Relaxed structures: In0.1875Al0.125Ga0.6875As/AlP on GaAs(001)

Each layer is strained to the substrate's lattice, and an alloy is one quasirandom cell.

A superlattice of the two layers (Al26As24Ga17In5P24), relaxed in r2SCAN:
96
Lattice="7.9917 0 0 0 7.9917 0 0 0 33.2337" pbc="T T T"
Ga 0 3.996 0.724
In 0 0 0.76
In 3.996 0 0.768
Ga 3.995 3.996 0.755
As 1.977 3.995 2.174
As 6.014 3.995 2.174
As 1.994 0 2.388
As 5.997 0 2.388
Ga 1.977 2.054 3.683
Ga 6.014 2.053 3.683
Ga 1.976 5.937 3.683
Ga 6.013 5.937 3.682
As 3.995 2.103 5.049
As 3.995 5.888 5.048
As -0.001 2.008 5.14
As 7.989 5.981 5.138
Ga 0 3.996 6.554
Ga 3.995 3.997 6.551
Al -0.001 7.988 6.572
In 3.994 7.991 6.562
As 1.999 3.986 7.96
As 5.993 3.994 7.959
As 6.086 0 8.096
As 1.901 7.989 8.098
Al 1.984 2.041 9.438
Ga 6.008 2.049 9.44
Ga 1.984 5.935 9.432
Ga 6.008 5.941 9.435
As 3.994 2.091 10.825
As 3.996 5.903 10.826
As 0.003 2.109 10.857
As 0 5.885 10.857
In 3.998 0.002 12.356
In 7.991 0.001 12.36
Ga 3.998 3.997 12.35
Ga 7.99 3.997 12.383
As 2.005 3.997 13.803
As 5.987 3.998 13.804
As 2 0.001 13.979
As 5.993 0.001 13.98
Ga 2.002 2.04 15.296
Ga 5.99 2.04 15.297
Ga 2.002 5.954 15.296
Ga 5.99 5.954 15.298
As 0 2.026 16.711
As 3.996 2.022 16.718
As 0.001 5.968 16.711
As 3.996 5.972 16.718
Al 0 0.001 18.096
Al 3.996 0.001 18.104
Al 0.001 3.997 18.145
Al 3.996 3.997 18.147
P 1.997 0.001 19.423
P 5.995 0.001 19.423
P 1.998 3.997 19.456
P 5.994 3.997 19.456
Al 1.998 1.994 20.755
Al 5.994 1.993 20.755
Al 1.998 6 20.755
Al 5.994 6 20.755
P 0 1.996 22.068
P 3.996 1.996 22.069
P 0 5.998 22.068
P 3.996 5.998 22.069
Al 0 0.001 23.382
Al 3.996 0.001 23.383
Al 0 3.997 23.381
Al 3.996 3.997 23.382
P 1.998 0.001 24.692
P 5.995 0.001 24.692
P 1.998 3.997 24.699
P 5.995 3.997 24.699
Al 1.998 1.993 26.009
Al 5.995 1.993 26.009
Al 1.998 6 26.009
Al 5.995 6 26.009
P 0 1.986 27.324
P 3.996 1.987 27.321
P 0 6.007 27.324
P 3.996 6.006 27.321
Al 0 3.996 28.612
Al 3.996 3.996 28.609
Al 0 0 28.663
Al 3.996 0 28.658
P 2 3.996 29.91
P 5.992 3.996 29.91
P 2.001 0 29.988
P 5.991 0 29.988
Al 2.001 2.035 31.262
Al 5.991 2.035 31.262
Al 2.001 5.958 31.262
Al 5.991 5.958 31.262
P 0 2.09 32.552
P 3.996 2.095 32.566
P 0 5.902 32.552
P 3.996 5.897 32.567
